Relaxed structures from a DFT study of these cases:
- Ag on Ti's site in TiSi2 (Fddd)
- Ag on Si's site in TiSi2 (Fddd)

They can include metastable forms and reference structures, such as a clean host or a free molecule. Learned potentials proposed many of the starting structures, and made any amorphous part.

A periodic cell (AgSi128Ti63), relaxed in r2SCAN:
192
Lattice="9.5576 8.2293 8.5228 -9.5576 -8.2293 8.5228 9.5576 -8.2293 -8.5228" pbc="T T T"
Si 8.362 -8.952 -6.394
Ti 8.364 -6.195 -6.394
Si 4.781 -11.013 -4.261
Si 7.167 -9.569 -4.262
Ti 4.779 -8.231 -4.261
Si 7.166 -6.9 -4.261
Si 4.78 -5.452 -4.26
Si 9.546 -5.436 -4.262
Ti 11.934 -4.133 -4.256
Si 3.584 -13.06 -2.136
Ti 3.58 -10.275 -2.14
Si 5.979 -8.943 -2.136
Si 3.583 -7.507 -2.136
Si 8.367 -7.505 -2.13
Ti 5.978 -6.172 -2.129
Ti 10.753 -6.162 -2.137
Si 3.585 -4.828 -2.134
Si 8.363 -4.831 -2.125
Si 13.14 -4.837 -2.126
Si 5.976 -3.385 -2.13
Si 10.759 -3.377 -2.111
Ti 13.137 -2.069 -2.122
Si 2.422 -11.09 -0.051
Si 2.401 -13.665 0
Ti 0.013 -12.363 -0.006
Ti 4.767 -12.333 0.008
Si 4.785 -9.588 -0.016
Ti 2.376 -8.211 -0.006
Ti 7.169 -8.224 -0.004
Si 4.774 -6.884 -0.002
Si 9.56 -6.893 -0.002
Si 11.945 -5.455 0.001
Si 2.388 -5.44 -0.009
Si 7.168 -5.448 0.002
Ti 4.778 -4.116 -0.001
Ti 9.555 -4.117 0.009
Ti 14.336 -4.113 0
Si 2.391 -2.772 -0.001
Si 7.166 -2.783 0
Si 11.952 -2.779 0.013
Si 4.78 -1.34 0.001
Si 9.553 -1.336 0.013
Si 14.339 -1.331 0
Ti 2.393 -0.01 -0.004
Ti 7.168 -0.002 0
Ti 11.949 0.003 0.009
Si 1.195 -13.234 2.131
Si -1.306 -11.722 2.089
Ag 1.195 -10.287 2.131
Ti 5.968 -10.287 2.131
Si 3.695 -8.852 2.089
Si 8.361 -8.947 2.128
Si 5.985 -7.49 2.131
Si 1.195 -7.339 2.131
Ti 8.364 -6.171 2.131
Ti -1.193 -6.149 2.133
Ti 3.583 -6.149 2.128
Si 1.195 -4.807 2.131
Si 5.975 -4.835 2.131
Si 10.752 -4.834 2.131
Si -1.195 -3.392 2.132
Si 3.585 -3.392 2.129
Si 8.36 -3.393 2.132
Si 13.145 -3.393 2.13
Ti 1.195 -2.057 2.131
Ti 5.976 -2.057 2.131
Ti 10.752 -2.057 2.131
Ti 15.529 -2.057 2.131
Si 3.585 -0.722 2.132
Si 8.36 -0.722 2.13
Si 13.145 -0.722 2.132
Si 1.195 0.692 2.131
Si 5.975 0.72 2.13
Si 10.752 0.719 2.131
Si 15.53 0.72 2.131
Ti 3.583 2.035 2.133
Ti 8.364 2.056 2.131
Ti 13.141 2.056 2.131
Si 3.695 -11.722 2.173
Si -1.306 -8.852 2.173
Si 9.553 -2.779 4.249
Si 11.952 -1.336 4.249
Ti -2.378 -12.333 4.254
Si -0.032 -11.09 4.313
Si 4.785 -10.985 4.278
Si -2.395 -9.588 4.278
Si 7.176 -9.567 4.257
Si 2.422 -9.483 4.313
Ti -4.779 -8.224 4.265
Ti 0.013 -8.211 4.267
Ti 4.767 -8.24 4.254
Si -2.385 -6.884 4.263
Si 2.401 -6.908 4.261
Si 7.167 -6.892 4.263
Si 9.56 -5.455 4.261
Si 0.001 -5.44 4.27
Si 4.781 -5.444 4.261
Ti -2.389 -4.116 4.263
Ti 2.393 -4.105 4.266
Ti 7.168 -4.113 4.262
Ti 11.949 -4.117 4.252
Si -0.001 -2.772 4.263
Si 4.78 -2.775 4.261
Si 2.391 -1.343 4.263
Si 7.166 -1.331 4.262
Ti -0.003 -0.01 4.266
Ti 4.778 0.001 4.263
Ti 9.555 0.003 4.252
Si 2.388 1.325 4.27
Si 7.168 1.333 4.259
Si 11.945 1.34 4.261
Si 4.774 2.769 4.263
Si 9.56 2.778 4.263
Ti 7.169 4.109 4.265
Ti -5.974 -10.282 6.391
Ti -1.19 -10.275 6.401
Si 1.188 -8.966 6.411
Si 5.971 -8.959 6.393
Si -3.589 -8.943 6.397
Si -5.978 -7.505 6.391
Si -1.193 -7.507 6.397
Si 3.584 -7.513 6.397
Si 8.362 -7.516 6.389
Ti -3.588 -6.172 6.39
Ti 1.194 -6.182 6.386
Ti 5.969 -6.172 6.394
Ti 10.751 -6.162 6.398
Si -1.196 -4.828 6.395
Si 3.58 -4.839 6.393
Si 8.364 -4.837 6.387
Si -3.587 -3.385 6.391
Si 1.195 -3.395 6.395
Si 5.968 -3.401 6.387
Si 10.745 -3.377 6.373
Ti -1.195 -2.053 6.393
Ti 3.584 -2.062 6.393
Ti 8.367 -2.069 6.383
Si 1.194 -0.719 6.395
Si 5.976 -0.729 6.391
Si 10.759 -0.737 6.373
Si 3.585 0.713 6.395
Si 8.363 0.716 6.387
Ti 10.753 2.047 6.398
Ti 5.978 2.057 6.39
Si 8.367 3.39 6.391
Si 5.979 4.828 6.397
Si 10.752 4.834 6.389
Ti 8.363 6.167 6.391
Ti 7.169 -8.228 8.522
Si -4.777 -6.9 8.523
Si 0.002 -6.889 8.523
Si 4.779 -6.896 8.525
Si 9.559 -6.904 8.514
Si -2.39 -5.452 8.522
Si 2.387 -5.451 8.521
Si 7.173 -5.46 8.521
Ti -0.002 -4.114 8.524
Ti 4.778 -4.12 8.519
Si -2.382 -2.777 8.527
Si 2.389 -2.779 8.525
Si 7.162 -2.756 8.506
Si 0 -1.335 8.525
Si 4.771 -1.338 8.527
Si 9.525 -1.254 8.472
Ti 2.391 -0.001 8.524
Ti 7.18 -0.011 8.531
Si 4.78 1.337 8.522
Si 9.546 1.321 8.523
Si 7.166 2.786 8.523
Ti 9.554 4.124 8.518
Si 7.167 5.454 8.523
Si 9.556 6.887 8.521
Si -3.572 -4.854 10.654
Si 5.962 -4.854 10.653
Si 1.195 -4.834 10.654
Si -1.196 -3.397 10.656
Si 3.586 -3.397 10.651
Ti 1.195 -2.057 10.654
Ti 5.979 -2.057 10.654
Si 3.586 -0.717 10.656
Si 1.195 0.72 10.654
Si 5.962 0.74 10.654
Ti 3.583 2.059 10.654
Si 5.972 3.394 10.653
Ti 2.391 -4.114 12.783
Si 0 -2.779 12.782
Si 4.771 -2.777 12.78
Si 2.389 -1.335 12.782
Ti -0.002 -0.001 12.783
Si 2.387 1.336 12.786
Si 4.779 2.782 12.782
Si 1.195 -0.719 14.912

A periodic cell (AgSi127Ti64), relaxed in r2SCAN:
192
Lattice="9.5576 8.2293 8.5228 -9.5576 -8.2293 8.5228 9.5576 -8.2293 -8.5228" pbc="T T T"
Si 8.401 -8.927 -6.385
Si 4.777 -11.007 -4.261
Si 7.16 -9.57 -4.261
Si 7.16 -6.905 -4.252
Si 9.58 -5.496 -4.272
Ti 7.164 -4.123 -4.268
Ti 9.514 -8.257 -4.159
Si 3.582 -13.06 -2.123
Ti 3.581 -10.288 -2.129
Si 5.966 -8.952 -2.124
Si 3.581 -7.51 -2.128
Si 8.344 -7.497 -2.094
Ti 5.966 -6.168 -2.126
Ti 10.749 -6.17 -2.108
Si 3.581 -4.832 -2.131
Si 8.365 -4.831 -2.138
Si 13.146 -4.833 -2.128
Si 5.978 -3.394 -2.131
Si 10.752 -3.398 -2.133
Ti 8.366 -2.059 -2.133
Ti 13.143 -2.058 -2.133
Si 2.367 -13.725 0.011
Si 2.388 -11.008 0.002
Si -0.001 -9.566 0.001
Si 4.774 -9.571 0.003
Ti 2.388 -8.233 0.001
Ti 7.16 -8.232 0.013
Si 0.001 -6.893 0
Si 4.776 -6.898 0.002
Si 9.555 -6.893 0.013
Si 2.392 -5.459 0
Si 7.17 -5.452 0.001
Si 11.951 -5.45 0.006
Ti 0.005 -4.117 0.007
Ti 4.782 -4.121 -0.003
Ti 9.558 -4.118 -0.001
Si 2.397 -2.788 -0.006
Si 7.17 -2.777 -0.001
Si 11.947 -2.778 0
Si 0.017 -1.317 0.009
Si 4.787 -1.341 0
Si 9.559 -1.34 -0.001
Si 14.334 -1.338 0
Ti 7.174 -0.002 -0.003
Ti 11.945 -0.002 -0.001
Ti 16.718 -0.006 -0.001
Ti -1.244 -14.372 2.127
Si 1.195 -13.055 2.131
Si -1.196 -11.618 2.133
Si 3.585 -11.618 2.129
Ti 1.195 -10.28 2.131
Ti 5.975 -10.285 2.132
Si -1.194 -8.949 2.129
Si 3.583 -8.949 2.133
Si 8.363 -8.949 2.132
Si 1.195 -7.509 2.131
Si 5.97 -7.508 2.135
Ti -1.194 -6.177 2.13
Ti 3.583 -6.177 2.131
Ti 8.36 -6.171 2.133
Si 1.195 -4.863 2.131
Si 5.973 -4.835 2.129
Si 10.752 -4.832 2.131
Si -1.2 -3.397 2.135
Si 3.589 -3.397 2.126
Si 8.365 -3.396 2.129
Si 13.14 -3.396 2.133
Ti 1.195 -2.123 2.131
Ti 5.974 -2.055 2.132
Ti 10.752 -2.056 2.131
Ti 15.531 -2.055 2.13
Si 3.546 -0.697 2.124
Si 8.365 -0.721 2.131
Si 13.14 -0.721 2.131
Ag 1.195 0.73 2.131
Si 5.979 0.718 2.127
Si 10.752 0.719 2.131
Si 15.525 0.718 2.134
Ti 8.367 2.056 2.131
Ti 13.137 2.056 2.13
Ti 9.553 -8.226 4.249
Ti 2.395 -12.34 4.259
Si 0.002 -11.008 4.26
Si 4.785 -11.002 4.262
Si -2.385 -9.571 4.258
Si 2.39 -9.566 4.261
Si 7.168 -9.563 4.263
Ti 0.001 -8.233 4.26
Ti 4.777 -8.227 4.263
Si -2.387 -6.898 4.259
Si 2.389 -6.893 4.262
Si 7.163 -6.886 4.259
Si -0.002 -5.459 4.261
Si 9.554 -5.45 4.256
Si 4.775 -5.445 4.258
Ti -2.393 -4.121 4.264
Ti 2.385 -4.117 4.255
Ti 7.165 -4.111 4.258
Ti 11.947 -4.118 4.263
Si -0.007 -2.788 4.267
Si 4.775 -2.776 4.258
Si 9.558 -2.778 4.262
Si 2.373 -1.317 4.252
Si 7.171 -1.338 4.261
Si 11.946 -1.34 4.263
Ti 4.787 -0.006 4.263
Ti 9.559 -0.002 4.262
Ti 14.33 -0.002 4.265
Si 2.419 1.346 4.319
Si 7.174 1.34 4.262
Si 11.945 1.337 4.262
Si 4.793 2.78 4.271
Si 9.559 2.778 4.263
Si 14.329 2.775 4.262
Ti 7.174 4.119 4.268
Ti 11.945 4.116 4.261
Ti -5.974 -10.277 6.39
Si -3.577 -8.952 6.386
Si 1.195 -8.951 6.391
Si 5.971 -8.949 6.39
Si -5.955 -7.497 6.356
Si -1.191 -7.51 6.389
Si 3.582 -7.509 6.393
Si 8.355 -7.511 6.38
Ti -3.577 -6.168 6.387
Ti 1.195 -6.173 6.392
Ti 5.966 -6.169 6.386
Ti 10.755 -6.17 6.369
Si -1.191 -4.832 6.392
Si 3.579 -4.834 6.388
Si 8.358 -4.833 6.389
Si -3.588 -3.394 6.392
Si 1.195 -3.397 6.389
Si 5.969 -3.392 6.386
Si 10.753 -3.398 6.394
Ti 3.583 -2.055 6.389
Ti 8.362 -2.058 6.394
Ti -1.194 -2.048 6.394
Si 1.207 -0.715 6.425
Si 5.976 -0.719 6.394
Si 10.752 -0.722 6.393
Si 3.592 0.718 6.405
Si 8.365 0.72 6.392
Ti 5.981 2.06 6.398
Ti 10.752 2.056 6.392
Si 8.368 3.395 6.397
Si 5.978 4.837 6.398
Si 10.751 4.832 6.395
Ti 8.364 6.174 6.395
Ti -7.125 -8.257 8.42
Si -4.771 -6.905 8.513
Si 0.002 -6.892 8.522
Si 4.773 -6.889 8.522
Si 9.528 -6.883 8.466
Si -2.382 -5.454 8.522
Si 2.388 -5.451 8.521
Si 7.154 -5.449 8.513
Ti -4.774 -4.123 8.529
Ti 0.002 -4.114 8.523
Ti 4.773 -4.11 8.516
Ti 9.552 -4.11 8.525
Si -2.387 -2.781 8.526
Si 2.388 -2.774 8.523
Si 7.162 -2.772 8.522
Si -0.001 -1.338 8.531
Si 4.779 -1.333 8.521
Ti 2.394 0.003 8.535
Ti 7.17 0.003 8.521
Si 4.784 1.343 8.525
Si 7.172 2.784 8.526
Ti 4.782 4.118 8.526
Si 7.172 5.454 8.526
Si 5.977 0.721 10.65
Ti -5.924 -6.142 10.658
Si -3.562 -4.826 10.656
Si 1.195 -4.835 10.654
Si 5.951 -4.826 10.651
Si -1.191 -3.394 10.655
Si 3.58 -3.394 10.652
Ti 1.195 -2.057 10.654
Ti 5.972 -2.055 10.653
Si 3.584 -0.719 10.652
Si 1.195 0.719 10.654
Ti 3.587 2.058 10.651
Si 5.974 3.394 10.655
Si 0.002 -2.774 12.784
Si 4.777 -2.781 12.781
Si 2.391 -1.338 12.776
Ti 4.787 -0.003 12.771
Si 2.392 1.336 12.771
Si 4.777 2.777 12.784
Si 1.182 -0.715 14.882
